Relaxed structures: R-3c Al2O3(0001) on P-3m1 Ge2Sb2Te5(0001)

3 cells of Al2O3(0001) on 4 of Ge2Sb2Te5(0001), with [1-100] along [11-20]; the film is strained by +3.2% and +3.2% in the plane and −1.4% along its normal. The learned potential PET-MAD placed the film on the substrate, for up to three pairs of terminations. DFT then relaxed up to 6 Å on each side of the interface, with the rest of the substrate held and the rest of the film rigid, and the same atoms of each slab alone.

The interface (48 Al, 16 Ge, 72 O, 16 Sb and 40 Te atoms), relaxed in r2SCAN+rVV10:
192
Lattice="8.4865 0 0 -4.2433 7.3495 0 0 0 64" pbc="T T F"
Te 2.125 1.227 7.192
Te 6.368 1.227 7.192
Te 0.003 4.902 7.192
Te 4.247 4.902 7.192
Sb 0.006 0.004 8.898
Sb 4.249 0.004 8.898
Sb -2.116 3.679 8.898
Sb 2.127 3.679 8.898
Te 0.002 2.452 10.913
Te 4.245 2.452 10.913
Te -2.12 6.127 10.913
Te 2.124 6.127 10.913
Ge 2.122 1.225 12.573
Ge 6.365 1.225 12.573
Ge 0 4.9 12.573
Ge 4.243 4.9 12.573
Te 0 0 14.292
Te 4.243 0 14.292
Te -2.122 3.675 14.292
Te 2.122 3.675 14.292
Ge 0 2.45 16.011
Ge 4.243 2.45 16.011
Ge -2.122 6.125 16.011
Ge 2.122 6.125 16.011
Te 2.122 1.225 17.67
Te 6.365 1.225 17.67
Te 0 4.9 17.67
Te 4.243 4.9 17.67
Sb 0 0 19.699
Sb 4.243 0 19.699
Sb -2.122 3.675 19.699
Sb 2.122 3.675 19.699
Te 0 2.45 21.402
Te 4.243 2.45 21.402
Te -2.122 6.125 21.402
Te 2.122 6.125 21.402
Te 2.122 1.225 24.512
Te 6.365 1.225 24.512
Te 0 4.9 24.512
Te 4.243 4.9 24.512
Sb 0 0 26.215
Sb 4.243 0 26.215
Sb -2.122 3.675 26.215
Sb 2.122 3.675 26.215
Te 0 2.45 28.244
Te 4.243 2.45 28.244
Te -2.122 6.125 28.244
Te 2.122 6.125 28.244
Ge 2.122 1.225 29.903
Ge 6.365 1.225 29.903
Ge 0 4.9 29.903
Ge 4.243 4.9 29.903
Te 0 0 31.622
Te 4.243 0 31.622
Te -2.122 3.675 31.622
Te 2.122 3.675 31.622
Ge 0 2.45 33.341
Ge 4.243 2.45 33.341
Ge -2.122 6.125 33.341
Ge 2.122 6.125 33.341
Te 2.124 1.169 35.029
Te 6.39 1.224 35.005
Te 0.062 4.879 35.026
Te 4.281 4.874 34.996
Sb 0.102 0.04 37.001
Sb 6.356 3.621 37.027
Sb 2.024 3.731 36.992
Sb 0.022 7.325 37.122
Te 0.049 2.429 38.736
Te -2.087 6.129 38.745
Te 4.356 2.415 38.765
Te 2.086 6.032 38.771
Al 5.512 2.518 41.51
Al 1.3 5.001 41.555
Al 1.3 0.079 41.814
O 5.504 0.819 41.791
O 2.801 0.912 41.785
O -0.171 0.968 41.785
O -1.476 3.338 41.772
O 1.252 3.294 41.786
O 4.082 3.424 41.828
O -2.997 5.712 41.816
O 2.798 5.795 41.842
O -0.17 5.863 41.791
Al 6.947 0.087 42.641
Al 2.706 2.54 42.631
Al -1.537 4.964 42.626
Al 4.131 0.087 42.904
Al -0.136 2.533 42.895
Al 4.125 4.968 42.932
O 6.952 1.591 43.906
O 1.389 1.749 43.875
O 4.013 1.772 43.911
O 2.7 4.029 43.919
O -0.233 4.222 43.896
O 5.65 4.221 43.916
O -1.549 6.513 43.883
O 1.399 6.673 43.912
O 4.04 6.681 43.903
Al 5.537 2.524 44.744
Al 1.29 4.977 44.749
Al 1.295 0.08 44.779
Al 6.947 0.08 45.239
Al 2.718 2.532 45.237
Al -1.539 4.968 45.234
O 0 0.823 46.053
O 2.588 0.824 46.054
O 5.538 1.032 46.053
O -1.655 3.274 46.054
O 4.244 3.272 46.053
O 1.295 3.482 46.053
O 0 5.722 46.053
O 2.588 5.724 46.054
O -2.949 5.931 46.053
Al 4.123 0.076 46.861
Al -0.12 2.526 46.861
Al 4.123 4.976 46.861
Al 1.295 0.076 47.376
Al 5.538 2.525 47.376
Al 1.295 4.975 47.376
O 4.123 1.57 48.184
O 1.175 1.78 48.182
O 7.073 1.778 48.182
O -0.121 4.02 48.184
O 2.83 4.227 48.182
O 5.418 4.229 48.182
O 4.123 6.47 48.184
O -1.414 6.677 48.182
O 1.175 6.679 48.182
Al 6.952 0.075 48.991
Al 2.709 2.525 48.991
Al -1.534 4.975 48.991
Al 4.123 0.076 49.505
Al -0.12 2.526 49.505
Al 4.123 4.975 49.505
O -0.241 0.824 50.313
O 5.658 0.823 50.312
O 2.709 1.032 50.312
O 1.415 3.272 50.312
O 4.002 3.274 50.313
O -1.534 3.482 50.312
O -2.829 5.722 50.312
O -0.241 5.724 50.313
O 2.709 5.931 50.312
Al 1.294 0.076 51.12
Al 5.538 2.526 51.12
Al 1.294 4.976 51.12
Al 6.952 0.076 51.635
Al 2.709 2.525 51.635
Al -1.534 4.975 51.635
O 1.294 1.57 52.443
O 4.244 1.778 52.441
O 6.833 1.78 52.441
O 5.537 4.02 52.443
O 0.001 4.227 52.441
O 2.589 4.229 52.441
O 1.294 6.47 52.443
O -1.654 6.679 52.441
O 4.244 6.677 52.441
Al 4.123 0.075 53.261
Al -0.12 2.525 53.261
Al 4.123 4.975 53.261
Al 1.295 0.076 53.732
Al 5.538 2.526 53.732
Al 1.295 4.975 53.732
O 2.804 0.827 54.594
O 5.434 0.845 54.595
O -0.109 1.007 54.595
O -1.44 3.276 54.594
O 1.191 3.295 54.595
O 4.134 3.457 54.595
O -3.052 5.745 54.595
O 2.804 5.726 54.594
O -0.109 5.906 54.595
Al 6.952 0.076 55.588
Al 2.709 2.526 55.588
Al -1.534 4.976 55.588
Al 4.124 0.076 55.868
Al -0.12 2.526 55.868
Al 4.124 4.976 55.868
O 6.995 1.636 56.695
O 4.037 1.708 56.696
O 1.336 1.784 56.695
O 2.752 4.086 56.695
O -0.206 4.158 56.696
O 5.579 4.234 56.695
O -1.492 6.536 56.695
O 4.037 6.608 56.696
O 1.336 6.684 56.695
Al 1.294 0.077 56.822
Al 5.537 2.527 56.822
Al 1.293 4.977 56.822

The strained slab of R-3c Al2O3(0001) alone (48 Al and 72 O atoms), relaxed in r2SCAN+rVV10:
120
Lattice="8.4865 0 0 -4.2433 7.3495 0 0 0 28.8" pbc="T T F"
Al 1.326 0.037 6.893
O 5.528 0.777 6.949
O -0.134 0.927 6.949
O 2.827 0.856 6.948
Al 5.569 2.486 6.894
O 1.285 3.227 6.949
O -1.416 3.306 6.949
O 4.109 3.377 6.949
Al 1.326 4.937 6.893
O -2.958 5.677 6.949
O -0.134 5.827 6.949
O 2.827 5.756 6.948
Al 6.984 0.037 7.768
Al 2.74 2.487 7.768
Al -1.503 4.936 7.767
Al 4.155 0.037 8.045
Al -0.088 2.487 8.045
Al 4.155 4.936 8.045
O 6.971 1.555 9.052
O 1.432 1.716 9.052
O 4.062 1.739 9.052
O 2.728 4.005 9.052
O -0.182 4.189 9.051
O 5.676 4.165 9.051
O -1.516 6.455 9.051
O 1.432 6.616 9.052
O 4.061 6.638 9.052
Al 1.326 0.036 9.924
Al 5.569 2.486 9.924
Al 1.326 4.936 9.924
Al 6.984 0.036 10.38
Al 2.741 2.486 10.38
Al -1.503 4.936 10.379
O 0.032 0.783 11.208
O 2.62 0.784 11.209
O 5.57 0.992 11.208
O -1.623 3.234 11.209
O 4.275 3.233 11.208
O 1.327 3.442 11.208
O 0.032 5.682 11.208
O 2.62 5.684 11.209
O -2.917 5.892 11.208
Al 4.155 0.036 12.015
Al -0.088 2.486 12.015
Al 4.155 4.936 12.015
Al 1.327 0.036 12.531
Al 5.57 2.486 12.531
Al 1.326 4.935 12.531
O 4.154 1.53 13.338
O 1.207 1.74 13.337
O 7.105 1.738 13.337
O -0.089 3.98 13.338
O 2.861 4.188 13.337
O 5.45 4.189 13.337
O 4.154 6.43 13.338
O -1.382 6.637 13.337
O 1.207 6.639 13.337
Al 6.984 0.035 14.146
Al 2.741 2.485 14.146
Al -1.503 4.935 14.146
Al 4.155 0.036 14.659
Al -0.088 2.486 14.659
Al 4.155 4.935 14.659
O -0.209 0.784 15.468
O 5.69 0.783 15.467
O 2.741 0.992 15.467
O 1.446 3.233 15.467
O 4.034 3.234 15.468
O -1.502 3.442 15.467
O -2.797 5.682 15.467
O -0.209 5.684 15.468
O 2.741 5.892 15.467
Al 1.326 0.036 16.274
Al 5.569 2.486 16.274
Al 1.326 4.936 16.274
Al 6.984 0.036 16.79
Al 2.741 2.486 16.79
Al -1.502 4.935 16.79
O 1.326 1.53 17.597
O 4.276 1.738 17.596
O 6.864 1.74 17.596
O 5.569 3.98 17.597
O 0.033 4.188 17.596
O 2.621 4.189 17.596
O 1.326 6.43 17.597
O -1.622 6.639 17.596
O 4.276 6.637 17.596
Al 4.155 0.035 18.416
Al -0.088 2.485 18.416
Al 4.155 4.935 18.416
Al 1.327 0.036 18.887
Al 5.57 2.486 18.887
Al 1.327 4.936 18.887
O 2.835 0.787 19.748
O 5.466 0.805 19.75
O -0.078 0.967 19.749
O -1.408 3.236 19.748
O 1.223 3.255 19.75
O 4.166 3.417 19.749
O -3.021 5.705 19.75
O 2.835 5.686 19.748
O -0.078 5.867 19.749
Al 6.984 0.036 20.743
Al 2.741 2.486 20.743
Al -1.502 4.936 20.743
Al 4.155 0.036 21.023
Al -0.088 2.486 21.023
Al 4.156 4.936 21.023
O 7.027 1.596 21.85
O 1.367 1.744 21.849
O 2.783 4.046 21.85
O 5.611 4.194 21.849
O -1.46 6.496 21.85
O 1.367 6.644 21.849
O 4.069 1.668 21.85
O -0.174 4.118 21.85
O 4.069 6.568 21.85
Al 1.325 0.037 21.976
Al 5.568 2.487 21.976
Al 1.325 4.937 21.976
